Relaxed structures: Fr2AsOF5

Hydrostatic pressure was applied to Fr2AsOF5. The atoms and the lattice relaxed at each pressure.

Fr2AsOF5 (I4mm), relaxed in r2SCAN+D3(BJ) (our DFT code):
{"group": "I4mm", "cell": {"a": 6.346, "c": 9.556}, "sites": [["As", "2a", 0, 0, 0.2357], ["F", "2a", 0, 0, 0.4257], ["F", "8c", 0.2, 0.2, 0.2579], ["Fr", "4b", 0, 0.5, 0.0003], ["O", "2a", 0, 0, 0.0624]]}

Fr2AsOF5 (I4mm), at 1.5 GPa, relaxed in HSE06 (our DFT code) (doubtful: two programs disagree under PBEsol):
{"group": "I4mm", "cell": {"a": 6.289, "c": 9.52}, "sites": [["As", "2a", 0, 0, 0.2359], ["F", "2a", 0, 0, 0.4252], ["F", "8c", 0.2008, 0.2008, 0.2577], ["Fr", "4b", 0, 0.5, 0.0009], ["O", "2a", 0, 0, 0.0623]]}

Fr2AsOF5 (I4mm), at 1.5 GPa, relaxed in PBEsol (VASP) (doubtful: two programs disagree under PBEsol):
{"group": "I4mm", "cell": {"a": 6.18, "c": 9.353}, "sites": [["As", "2a", 0, 0, 0.2352], ["F", "2a", 0, 0, 0.4314], ["F", "8c", 0.2075, 0.2075, 0.258], ["Fr", "4b", 0, 0.5, 0.0008], ["O", "2a", 0, 0, 0.056]]}

Fr2AsOF5 (I4mm), at 1.5 GPa, relaxed in r2SCAN (our DFT code) (doubtful: two programs disagree under PBEsol):
{"group": "I4mm", "cell": {"a": 6.24, "c": 9.42}, "sites": [["As", "2a", 0, 0, 0.2354], ["F", "2a", 0, 0, 0.428], ["F", "8c", 0.2032, 0.2032, 0.2577], ["Fr", "4b", 0, 0.5, 0.0009], ["O", "2a", 0, 0, 0.0598]]}

Fr2AsOF5 (I4mm), at 1.5 GPa, relaxed in r2SCAN+D3(BJ) (our DFT code):
{"group": "I4mm", "cell": {"a": 6.202, "c": 9.372}, "sites": [["As", "2a", 0, 0, 0.2353], ["F", "2a", 0, 0, 0.4288], ["F", "8c", 0.2044, 0.2044, 0.2577], ["Fr", "4b", 0, 0.5, 0.0012], ["O", "2a", 0, 0, 0.0589]]}

Fr2AsOF5 (I4mm), at 3 GPa, relaxed in HSE06 (our DFT code):
{"group": "I4mm", "cell": {"a": 6.164, "c": 9.348}, "sites": [["As", "2a", 0, 0, 0.2355], ["F", "2a", 0, 0, 0.4282], ["F", "8c", 0.2045, 0.2045, 0.2576], ["Fr", "4b", 0, 0.5, 0.0014], ["O", "2a", 0, 0, 0.0591]]}

Fr2AsOF5 (I4mm), at 3 GPa, relaxed in PBEsol (VASP):
{"group": "I4mm", "cell": {"a": 6.076, "c": 9.199}, "sites": [["As", "2a", 0, 0, 0.2348], ["F", "2a", 0, 0, 0.434], ["F", "8c", 0.2109, 0.2109, 0.2579], ["Fr", "4b", 0, 0.5, 0.0014], ["O", "2a", 0, 0, 0.053]]}

Fr2AsOF5 (I4mm), at 3 GPa, relaxed in r2SCAN (our DFT code):
{"group": "I4mm", "cell": {"a": 6.133, "c": 9.269}, "sites": [["As", "2a", 0, 0, 0.2352], ["F", "2a", 0, 0, 0.4305], ["F", "8c", 0.2066, 0.2066, 0.2576], ["Fr", "4b", 0, 0.5, 0.0014], ["O", "2a", 0, 0, 0.0569]]}

Fr2AsOF5 (I4mm), at 3 GPa, relaxed in r2SCAN+D3(BJ) (our DFT code):
{"group": "I4mm", "cell": {"a": 6.1, "c": 9.228}, "sites": [["As", "2a", 0, 0, 0.2351], ["F", "2a", 0, 0, 0.4311], ["F", "8c", 0.2077, 0.2077, 0.2576], ["Fr", "4b", 0, 0.5, 0.0016], ["O", "2a", 0, 0, 0.0562]]}

Fr2AsOF5 (I4mm), at 4.5 GPa, relaxed in HSE06 (our DFT code) (doubtful: two programs disagree under PBEsol):
{"group": "I4mm", "cell": {"a": 6.07, "c": 9.224}, "sites": [["As", "2a", 0, 0, 0.2353], ["F", "2a", 0, 0, 0.4304], ["F", "8c", 0.2075, 0.2075, 0.2575], ["Fr", "4b", 0, 0.5, 0.0018], ["O", "2a", 0, 0, 0.0567]]}

Fr2AsOF5 (I4mm), at 4.5 GPa, relaxed in PBEsol (VASP) (doubtful: two programs disagree under PBEsol):
{"group": "I4mm", "cell": {"a": 5.997, "c": 9.065}, "sites": [["As", "2a", 0, 0, 0.2346], ["F", "2a", 0, 0, 0.4362], ["F", "8c", 0.2136, 0.2136, 0.2578], ["Fr", "4b", 0, 0.5, 0.0019], ["O", "2a", 0, 0, 0.0503]]}

Fr2AsOF5 (I4mm), at 4.5 GPa, relaxed in r2SCAN (our DFT code) (doubtful: two programs disagree under PBEsol):
{"group": "I4mm", "cell": {"a": 6.051, "c": 9.143}, "sites": [["As", "2a", 0, 0, 0.235], ["F", "2a", 0, 0, 0.4325], ["F", "8c", 0.2093, 0.2093, 0.2575], ["Fr", "4b", 0, 0.5, 0.0019], ["O", "2a", 0, 0, 0.0545]]}

Fr2AsOF5 (I4mm), at 4.5 GPa, relaxed in r2SCAN+D3(BJ) (our DFT code):
{"group": "I4mm", "cell": {"a": 6.021, "c": 9.106}, "sites": [["As", "2a", 0, 0, 0.2349], ["F", "2a", 0, 0, 0.4331], ["F", "8c", 0.2102, 0.2102, 0.2575], ["Fr", "4b", 0, 0.5, 0.0022], ["O", "2a", 0, 0, 0.0537]]}

Fr2AsOF5 (I4mm), at 6 GPa, relaxed in HSE06 (our DFT code) (doubtful: two programs disagree under PBEsol):
{"group": "I4mm", "cell": {"a": 5.988, "c": 9.136}, "sites": [["As", "2a", 0, 0, 0.2352], ["F", "2a", 0, 0, 0.4318], ["F", "8c", 0.2102, 0.2102, 0.2574], ["Fr", "4b", 0, 0.5, 0.0022], ["O", "2a", 0, 0, 0.055]]}

Fr2AsOF5 (I4mm), at 6 GPa, relaxed in PBEsol (VASP) (doubtful: two programs disagree under PBEsol):
{"group": "I4mm", "cell": {"a": 5.941, "c": 8.93}, "sites": [["As", "2a", 0, 0, 0.2343], ["F", "2a", 0, 0, 0.4387], ["F", "8c", 0.2155, 0.2155, 0.2577], ["Fr", "4b", 0, 0.5, 0.0023], ["O", "2a", 0, 0, 0.0475]]}

Fr2AsOF5 (I4mm), at 6 GPa, relaxed in r2SCAN (our DFT code) (doubtful: two programs disagree under PBEsol):
{"group": "I4mm", "cell": {"a": 5.991, "c": 9.013}, "sites": [["As", "2a", 0, 0, 0.2347], ["F", "2a", 0, 0, 0.4349], ["F", "8c", 0.2112, 0.2112, 0.2575], ["Fr", "4b", 0, 0.5, 0.0022], ["O", "2a", 0, 0, 0.0519]]}

Fr2AsOF5 (I4mm), at 6 GPa, relaxed in r2SCAN+D3(BJ) (our DFT code):
{"group": "I4mm", "cell": {"a": 5.966, "c": 8.975}, "sites": [["As", "2a", 0, 0, 0.2347], ["F", "2a", 0, 0, 0.4355], ["F", "8c", 0.2121, 0.2121, 0.2575], ["Fr", "4b", 0, 0.5, 0.0024], ["O", "2a", 0, 0, 0.0511]]}
